Relaxed crystal structures

Mn4FeGe (C2/m), relaxed in r2SCAN:
{"group": "C2/m", "cell": {"a": 9.005, "b": 3.283, "c": 5.759, "beta": 108.46}, "sites": [["Mn", "4i", 0.3323, 0, 0.1598], ["Mn", "4i", 0.3349, 0, 0.6747], ["Fe", "2a", 0, 0, 0], ["Ge", "2c", 0, 0, 0.5]]}

Hf2TaMn3 (P4/mmm), relaxed in r2SCAN:
{"group": "P4/mmm", "cell": {"a": 3.124, "c": 9.553}, "sites": [["Ta", "1a", 0, 0, 0], ["Hf", "2g", 0, 0, 0.3189], ["Mn", "2h", 0.5, 0.5, 0.1559], ["Mn", "1d", 0.5, 0.5, 0.5]]}

Hf2TaMn3 (P4/mmm), no spin, relaxed in r2SCAN:
{"group": "P4/mmm", "cell": {"a": 3.102, "c": 9.356}, "sites": [["Ta", "1a", 0, 0, 0], ["Hf", "2g", 0, 0, 0.3317], ["Mn", "2h", 0.5, 0.5, 0.1563], ["Mn", "1d", 0.5, 0.5, 0.5]]}
